Relaxed structures: Fm-3m Ag(100) on Imm2 Cu2GeTe3(010)

6 cells of Ag(100) on 2 of Cu2GeTe3(010), with [011] along [001]; the film is strained by +1.9% and −1.2% in the plane and −0.5% along its normal. The learned potential PET-MAD placed the film on the substrate, for up to three pairs of terminations. DFT then relaxed up to 6 Å on each side of the interface, with the rest of the substrate held and the rest of the film rigid, and the same atoms of each slab alone.

The interface (Ag36Cu8Ge4Te12), relaxed in r2SCAN+rVV10:
60
Lattice="0 5.8861 0 -8.5597 0 0 0 0 38.4" pbc="T T F"
Te -6.427 4.366 7.579
Te -2.147 4.366 7.579
Cu -4.285 5.487 8.259
Cu -0.005 5.487 8.259
Ge -6.423 3.132 9.833
Ge -2.143 3.132 9.833
Te -4.283 1.495 9.879
Te -0.003 1.495 9.879
Cu -8.558 0.016 11.959
Cu -4.278 0.016 11.959
Te -6.418 4.535 12.035
Te -2.139 4.535 12.035
Te -8.555 1.599 13.944
Te -4.279 1.564 13.97
Cu -6.403 2.941 14.042
Cu -2.15 2.936 14.037
Ge -8.55 0.124 16.086
Ge -4.28 0.253 16.246
Te -6.398 4.362 16.177
Te -2.154 4.375 16.159
Cu -2.053 2.956 18.218
Cu -6.507 2.992 18.28
Te -8.553 1.518 18.364
Te -4.273 1.739 18.653
Ag -8.485 0.167 20.747
Ag -5.644 0.214 20.715
Ag -2.766 0.229 20.705
Ag -8.477 3.267 20.684
Ag -5.647 3.272 20.775
Ag -2.756 3.272 20.762
Ag -7.063 1.727 22.731
Ag -4.2 1.735 22.747
Ag -1.341 1.732 22.726
Ag -7.053 4.685 22.745
Ag -1.354 4.684 22.741
Ag -4.198 4.693 22.766
Ag -8.482 0.261 24.78
Ag -5.629 0.268 24.784
Ag -2.771 0.27 24.784
Ag -8.481 3.21 24.771
Ag -5.632 3.206 24.776
Ag -2.769 3.206 24.778
Ag -7.054 1.737 26.804
Ag -4.2 1.737 26.804
Ag -1.347 1.737 26.804
Ag -7.054 4.68 26.804
Ag -4.2 4.68 26.804
Ag -1.347 4.68 26.804
Ag -8.484 0.264 28.842
Ag -5.631 0.264 28.842
Ag -2.777 0.264 28.842
Ag -8.484 3.207 28.842
Ag -5.631 3.207 28.842
Ag -2.777 3.207 28.842
Ag -7.058 1.737 30.837
Ag -4.205 1.737 30.837
Ag -1.352 1.737 30.837
Ag -7.058 4.68 30.837
Ag -4.205 4.68 30.837
Ag -1.352 4.68 30.837

The strained slab of Fm-3m Ag(100) alone (Ag36), relaxed in r2SCAN+rVV10:
36
Lattice="0 5.8861 0 -8.5597 0 0 0 0 24" pbc="T T F"
Ag -8.48 0.265 6.953
Ag -5.626 0.265 6.953
Ag -2.773 0.265 6.953
Ag -8.48 3.208 6.953
Ag -5.626 3.208 6.953
Ag -2.773 3.208 6.953
Ag -7.052 1.736 8.948
Ag -4.199 1.736 8.948
Ag -1.346 1.736 8.948
Ag -7.052 4.679 8.948
Ag -4.199 4.679 8.948
Ag -1.346 4.679 8.948
Ag -8.477 0.263 10.986
Ag -5.624 0.263 10.986
Ag -2.771 0.263 10.986
Ag -8.477 3.207 10.986
Ag -5.624 3.207 10.986
Ag -2.771 3.207 10.986
Ag -7.049 1.735 13.014
Ag -4.196 1.735 13.014
Ag -1.343 1.735 13.014
Ag -7.049 4.678 13.014
Ag -4.196 4.678 13.014
Ag -1.343 4.678 13.014
Ag -8.479 0.262 15.052
Ag -5.626 0.262 15.052
Ag -2.773 0.262 15.052
Ag -8.479 3.205 15.052
Ag -5.626 3.205 15.052
Ag -2.773 3.205 15.052
Ag -7.054 1.735 17.047
Ag -4.2 1.735 17.047
Ag -1.347 1.735 17.047
Ag -7.054 4.678 17.047
Ag -4.2 4.678 17.047
Ag -1.347 4.678 17.047
